Relaxed crystal structures

Hf2N2Po (P42/nmc), relaxed in r2SCANh:
{"group": "P4_2/nmc", "origin": 1, "cell": {"a": 3.934, "c": 12.754}, "sites": [["Hf", "4d", 0, 0.5, 0.1845], ["N", "4c", 0, 0, 0.2612], ["Po", "2a", 0, 0, 0]]}

Hf3AsN3 (P-31m), relaxed in r2SCAN:
{"group": "P-31m", "cell": {"a": 6.188, "c": 6.711}, "sites": [["Hf", "6k", 0.3456, 0, 0.3043], ["N", "6k", 0.3268, 0, 0.632], ["As", "2c", "1/3", "2/3", 0]]}
